Relaxed crystal structures

TiNb2Te6 (C2/m), relaxed in rev-vdW-DF2:
{"group": "C2/m", "cell": {"a": 14.703, "b": 3.688, "c": 9.312, "beta": 110.31}, "sites": [["Ti", "2a", 0, 0, 0], ["Nb", "4i", 0.3218, 0, 0.6455], ["Te", "4i", 0.0249, 0, 0.3095], ["Te", "4i", 0.3193, 0, 0.347], ["Te", "4i", 0.3562, 0, 0.9703]]}

Ti2SbSe6 (C2/m), relaxed in rev-vdW-DF2:
{"group": "C2/m", "cell": {"a": 16.634, "b": 3.602, "c": 7.409, "beta": 103.57}, "sites": [["Ti", "4i", 0.3274, 0, 0.6519], ["Sb", "2a", 0, 0, 0], ["Se", "4i", 0.1718, 0, 0.1005], ["Se", "4i", 0.1706, 0, 0.5966], ["Se", "4i", 0.4874, 0, 0.7128]]}

HfTa2Se6 (C2/m), relaxed in rev-vdW-DF2:
{"group": "C2/m", "cell": {"a": 13.878, "b": 3.55, "c": 8.764, "beta": 108.91}, "sites": [["Hf", "2a", 0, 0, 0], ["Ta", "4i", 0.3274, 0, 0.6564], ["Se", "4i", 0.0289, 0, 0.316], ["Se", "4i", 0.3125, 0, 0.3547], ["Se", "4i", 0.3535, 0, 0.9692]]}

HfSe2 (P-3m1), relaxed in rev-vdW-DF2:
{"group": "P-3m1", "cell": {"a": 3.737, "c": 6.174}, "sites": [["Hf", "1a", 0, 0, 0], ["Se", "2d", "1/3", "2/3", 0.2564]]}

Zr2TaTe6 (C2/m), relaxed in rev-vdW-DF2:
{"group": "C2/m", "cell": {"a": 15.029, "b": 3.84, "c": 9.459, "beta": 109.03}, "sites": [["Zr", "4i", 0.3347, 0, 0.6681], ["Ta", "2a", 0, 0, 0], ["Te", "4i", 0.0175, 0, 0.3063], ["Te", "4i", 0.3131, 0, 0.3521], ["Te", "4i", 0.359, 0, 0.9833]]}

HfTa2Te6 (C2/m), relaxed in rev-vdW-DF2:
{"group": "C2/m", "cell": {"a": 14.951, "b": 3.743, "c": 9.463, "beta": 110.48}, "sites": [["Hf", "2a", 0, 0, 0], ["Ta", "4i", 0.3208, 0, 0.6436], ["Te", "4i", 0.0295, 0, 0.3163], ["Te", "4i", 0.3169, 0, 0.3496], ["Te", "4i", 0.3508, 0, 0.9647]]}

ZrNb2Te6 (C2/m), relaxed in rev-vdW-DF2:
{"group": "C2/m", "cell": {"a": 14.892, "b": 3.742, "c": 9.413, "beta": 110.37}, "sites": [["Zr", "2a", 0, 0, 0], ["Nb", "4i", 0.3228, 0, 0.6471], ["Te", "4i", 0.0274, 0, 0.3187], ["Te", "4i", 0.317, 0, 0.3499], ["Te", "4i", 0.3491, 0, 0.9683]]}

ZrSe2 (P-3m1), relaxed in rev-vdW-DF2:
{"group": "P-3m1", "cell": {"a": 3.766, "c": 6.144}, "sites": [["Zr", "1a", 0, 0, 0], ["Se", "2d", "1/3", "2/3", 0.2595]]}
